Relaxed structures from a DFT study of the reaction Me* + H* → CH4 (ligand's removal by adsorbed hydrogen; following CH4 → Me* + H*) on bare Ir(111)

They can include metastable forms and reference structures, such as a clean host or a free molecule. Learned potentials proposed many of the starting structures, and made any amorphous part.

A slab (CH4Ir64), relaxed in r2SCAN+rVV10 with the first 32 atoms held:
69
Lattice="10.8437 0 0 -5.4218 9.3909 0 0 0 22.5" pbc="T T F"
Ir 0 1.565 6
Ir 2.711 1.565 6
Ir 5.422 1.565 6
Ir 8.133 1.565 6
Ir -1.355 3.913 6
Ir 1.355 3.913 6
Ir 4.066 3.913 6
Ir 6.777 3.913 6
Ir -2.711 6.261 6
Ir 0 6.261 6
Ir 2.711 6.261 6
Ir 5.422 6.261 6
Ir -4.066 8.608 6
Ir -1.355 8.608 6
Ir 1.355 8.608 6
Ir 4.066 8.608 6
Ir 1.355 0.783 8.213
Ir 4.066 0.783 8.213
Ir 6.777 0.783 8.213
Ir 9.488 0.783 8.213
Ir 0 3.13 8.213
Ir 2.711 3.13 8.213
Ir 5.422 3.13 8.213
Ir 8.133 3.13 8.213
Ir -1.356 5.478 8.213
Ir 1.355 5.478 8.213
Ir 4.066 5.478 8.213
Ir 6.777 5.478 8.213
Ir -2.711 7.826 8.213
Ir 0 7.826 8.213
Ir 2.711 7.826 8.213
Ir 5.422 7.826 8.213
Ir 0 0.01 10.387
Ir 2.706 0.008 10.39
Ir 5.42 0.002 10.386
Ir 8.133 0.004 10.389
Ir 6.778 2.35 10.388
Ir -1.349 2.355 10.397
Ir 1.35 2.364 10.414
Ir 4.057 2.352 10.388
Ir -2.706 4.696 10.387
Ir 0.01 4.687 10.414
Ir 2.696 4.689 10.408
Ir 5.416 4.698 10.391
Ir -4.066 7.047 10.387
Ir -1.353 7.039 10.39
Ir 1.352 7.038 10.389
Ir 4.063 7.042 10.392
Ir -0.004 1.523 12.59
Ir 2.737 1.549 12.566
Ir 5.427 1.566 12.564
Ir 8.116 1.554 12.568
Ir -1.392 3.93 12.589
Ir 4.092 3.908 12.559
Ir 6.783 3.917 12.565
Ir -2.709 6.264 12.565
Ir -0.001 6.288 12.564
Ir 2.721 6.285 12.558
Ir 5.43 6.264 12.566
Ir -4.062 8.607 12.565
Ir -1.354 8.608 12.565
Ir 1.358 8.611 12.564
Ir 4.072 8.611 12.565
Ir 1.412 3.945 12.752
H -0.058 3.09 13.57
C 1.724 4.132 14.841
H 2.644 4.672 15.068
H 1.781 3.129 15.266
H 0.876 4.672 15.264

A slab (CH4Ir64), relaxed in r2SCAN+rVV10 with the first 32 atoms held:
69
Lattice="10.8437 0 0 -5.4218 9.3909 0 0 0 22.5" pbc="T T F"
Ir 0 1.565 6
Ir 2.711 1.565 6
Ir 5.422 1.565 6
Ir 8.133 1.565 6
Ir -1.355 3.913 6
Ir 1.355 3.913 6
Ir 4.066 3.913 6
Ir 6.777 3.913 6
Ir -2.711 6.261 6
Ir 0 6.261 6
Ir 2.711 6.261 6
Ir 5.422 6.261 6
Ir -4.066 8.608 6
Ir -1.355 8.608 6
Ir 1.355 8.608 6
Ir 4.066 8.608 6
Ir 1.355 0.783 8.213
Ir 4.066 0.783 8.213
Ir 6.777 0.783 8.213
Ir 9.488 0.783 8.213
Ir 0 3.13 8.213
Ir 2.711 3.13 8.213
Ir 5.422 3.13 8.213
Ir 8.133 3.13 8.213
Ir -1.356 5.478 8.213
Ir 1.355 5.478 8.213
Ir 4.066 5.478 8.213
Ir 6.777 5.478 8.213
Ir -2.711 7.826 8.213
Ir 0 7.826 8.213
Ir 2.711 7.826 8.213
Ir 5.422 7.826 8.213
Ir 0 0.009 10.387
Ir 2.706 0.008 10.39
Ir 5.42 0.002 10.385
Ir 8.133 0.004 10.389
Ir 6.778 2.35 10.389
Ir -1.348 2.355 10.396
Ir 1.351 2.364 10.413
Ir 4.058 2.352 10.388
Ir -2.705 4.695 10.387
Ir 0.01 4.687 10.414
Ir 2.696 4.689 10.407
Ir 5.416 4.698 10.391
Ir -4.066 7.047 10.388
Ir -1.353 7.04 10.39
Ir 1.352 7.038 10.388
Ir 4.062 7.042 10.392
Ir -0.005 1.524 12.59
Ir 2.737 1.551 12.565
Ir 5.426 1.565 12.564
Ir 8.116 1.556 12.567
Ir -1.394 3.929 12.589
Ir 4.092 3.907 12.559
Ir 6.782 3.917 12.565
Ir -2.71 6.264 12.565
Ir -0.002 6.29 12.564
Ir 2.721 6.285 12.558
Ir 5.429 6.264 12.566
Ir -4.062 8.607 12.565
Ir -1.355 8.609 12.565
Ir 1.358 8.611 12.564
Ir 4.073 8.612 12.565
Ir 1.41 3.947 12.752
H -0.061 3.085 13.57
C 1.712 4.155 14.841
H 2.573 4.782 15.069
H 1.871 3.159 15.258
H 0.816 4.603 15.27

A slab (CH4Ir64), relaxed in r2SCAN+rVV10 with the first 32 atoms held:
69
Lattice="10.8437 0 0 -5.4218 9.3909 0 0 0 22.5" pbc="T T F"
Ir 0 1.565 6
Ir 2.711 1.565 6
Ir 5.422 1.565 6
Ir 8.133 1.565 6
Ir -1.355 3.913 6
Ir 1.355 3.913 6
Ir 4.066 3.913 6
Ir 6.777 3.913 6
Ir -2.711 6.261 6
Ir 0 6.261 6
Ir 2.711 6.261 6
Ir 5.422 6.261 6
Ir -4.066 8.608 6
Ir -1.355 8.608 6
Ir 1.355 8.608 6
Ir 4.066 8.608 6
Ir 1.355 0.783 8.213
Ir 4.066 0.783 8.213
Ir 6.777 0.783 8.213
Ir 9.488 0.783 8.213
Ir 0 3.13 8.213
Ir 2.711 3.13 8.213
Ir 5.422 3.13 8.213
Ir 8.133 3.13 8.213
Ir -1.356 5.478 8.213
Ir 1.355 5.478 8.213
Ir 4.066 5.478 8.213
Ir 6.777 5.478 8.213
Ir -2.711 7.826 8.213
Ir 0 7.826 8.213
Ir 2.711 7.826 8.213
Ir 5.422 7.826 8.213
Ir 0 0.007 10.391
Ir 2.708 0.005 10.39
Ir 5.42 0.001 10.387
Ir 8.132 0 10.39
Ir 6.775 2.348 10.387
Ir -1.349 2.354 10.39
Ir 1.351 2.365 10.411
Ir 4.06 2.351 10.384
Ir -2.704 4.697 10.389
Ir 0.01 4.69 10.41
Ir 2.694 4.691 10.411
Ir 5.417 4.696 10.39
Ir -4.064 7.042 10.388
Ir -1.353 7.035 10.39
Ir 1.354 7.034 10.389
Ir 4.061 7.04 10.392
Ir -0.01 1.543 12.565
Ir 2.726 1.547 12.557
Ir 5.427 1.562 12.563
Ir 8.132 1.564 12.564
Ir -1.392 3.885 12.595
Ir 4.09 3.909 12.556
Ir 6.781 3.912 12.565
Ir -2.726 6.27 12.563
Ir 0.006 6.306 12.595
Ir 2.726 6.28 12.565
Ir 5.427 6.262 12.566
Ir -4.065 8.604 12.566
Ir -1.353 8.606 12.565
Ir 1.356 8.609 12.564
Ir 4.071 8.606 12.568
Ir 1.409 3.882 12.755
H -0.122 4.766 13.558
C 1.733 3.698 14.846
H 1.763 2.644 15.126
H 2.677 4.169 15.122
H 0.916 4.189 15.374

A slab (CH4Ir64), relaxed in r2SCAN+rVV10 with the first 32 atoms held:
69
Lattice="10.8437 0 0 -5.4218 9.3909 0 0 0 22.5" pbc="T T F"
Ir 0 1.565 6
Ir 2.711 1.565 6
Ir 5.422 1.565 6
Ir 8.133 1.565 6
Ir -1.356 3.913 6
Ir 1.356 3.913 6
Ir 4.066 3.913 6
Ir 6.777 3.913 6
Ir -2.711 6.261 6
Ir 0 6.261 6
Ir 2.711 6.261 6
Ir 5.422 6.261 6
Ir -4.066 8.608 6
Ir -1.356 8.608 6
Ir 1.356 8.608 6
Ir 4.066 8.608 6
Ir 1.356 0.783 8.214
Ir 4.066 0.783 8.214
Ir 6.777 0.783 8.214
Ir 9.488 0.783 8.214
Ir 0 3.13 8.214
Ir 2.711 3.13 8.214
Ir 5.422 3.13 8.214
Ir 8.133 3.13 8.214
Ir -1.356 5.478 8.214
Ir 1.356 5.478 8.214
Ir 4.066 5.478 8.214
Ir 6.777 5.478 8.214
Ir -2.711 7.826 8.214
Ir 0 7.826 8.214
Ir 2.711 7.826 8.214
Ir 5.422 7.826 8.214
Ir 0.003 0.012 10.394
Ir 2.705 0.017 10.41
Ir 5.413 0.005 10.39
Ir 8.13 0.002 10.389
Ir 4.047 2.344 10.41
Ir 6.768 2.349 10.391
Ir -1.348 2.351 10.392
Ir 1.367 2.352 10.427
Ir -2.708 4.694 10.393
Ir 0.005 4.689 10.399
Ir 2.701 4.687 10.4
Ir 5.408 4.69 10.396
Ir -4.068 7.049 10.392
Ir -1.356 7.043 10.395
Ir 1.352 7.039 10.389
Ir 4.059 7.04 10.394
Ir -0.023 1.553 12.566
Ir 5.435 1.561 12.564
Ir 8.129 1.566 12.567
Ir -1.37 3.912 12.566
Ir 1.349 3.928 12.642
Ir 4.079 3.926 12.563
Ir 6.777 3.915 12.568
Ir -2.714 6.259 12.569
Ir -0.006 6.269 12.566
Ir 2.715 6.273 12.566
Ir 5.425 6.261 12.57
Ir -4.078 8.594 12.564
Ir -1.345 8.594 12.561
Ir 1.357 8.609 12.564
Ir 4.064 8.608 12.567
Ir 2.719 1.552 12.685
H 1.316 3.97 14.227
C 2.746 1.477 14.794
H 3.245 0.566 15.128
H 1.721 1.489 15.163
H 3.282 2.348 15.171

A slab (CH4Ir64), relaxed in r2SCAN+rVV10 with the first 32 atoms held:
69
Lattice="10.8437 0 0 -5.4218 9.3909 0 0 0 25" pbc="T T F"
Ir 0 1.565 6
Ir 2.711 1.565 6
Ir 5.422 1.565 6
Ir 8.133 1.565 6
Ir -1.356 3.913 6
Ir 1.356 3.913 6
Ir 4.066 3.913 6
Ir 6.777 3.913 6
Ir -2.711 6.261 6
Ir 0 6.261 6
Ir 2.711 6.261 6
Ir 5.422 6.261 6
Ir -4.066 8.608 6
Ir -1.356 8.608 6
Ir 1.356 8.608 6
Ir 4.066 8.608 6
Ir 1.356 0.783 8.214
Ir 4.066 0.783 8.214
Ir 6.777 0.783 8.214
Ir 9.488 0.783 8.214
Ir 0 3.13 8.214
Ir 2.711 3.13 8.214
Ir 5.422 3.13 8.214
Ir 8.133 3.13 8.214
Ir -1.356 5.478 8.214
Ir 1.356 5.478 8.214
Ir 4.066 5.478 8.214
Ir 6.777 5.478 8.214
Ir -2.711 7.826 8.214
Ir 0 7.826 8.214
Ir 2.711 7.826 8.214
Ir 5.422 7.826 8.214
Ir 0.003 0.012 10.394
Ir 2.706 0.017 10.41
Ir 5.413 0.005 10.389
Ir 8.13 0.002 10.389
Ir 4.047 2.344 10.41
Ir 6.768 2.349 10.391
Ir -1.348 2.351 10.393
Ir 1.366 2.352 10.427
Ir -2.708 4.694 10.393
Ir 0.005 4.688 10.399
Ir 2.7 4.687 10.401
Ir 5.408 4.691 10.397
Ir -4.068 7.049 10.392
Ir -1.356 7.043 10.395
Ir 1.352 7.039 10.39
Ir 4.06 7.041 10.394
Ir -0.022 1.553 12.566
Ir 5.435 1.561 12.564
Ir 8.129 1.565 12.567
Ir -1.369 3.912 12.567
Ir 1.35 3.928 12.643
Ir 4.08 3.926 12.564
Ir 6.778 3.914 12.568
Ir -2.713 6.258 12.569
Ir -0.006 6.269 12.566
Ir 2.715 6.274 12.566
Ir 5.426 6.261 12.57
Ir -4.078 8.594 12.564
Ir -1.345 8.594 12.561
Ir 1.357 8.609 12.564
Ir 4.065 8.608 12.567
Ir 2.719 1.551 12.686
H 1.322 3.974 14.228
C 2.745 1.476 14.795
H 3.241 0.564 15.129
H 1.719 1.49 15.164
H 3.283 2.346 15.173
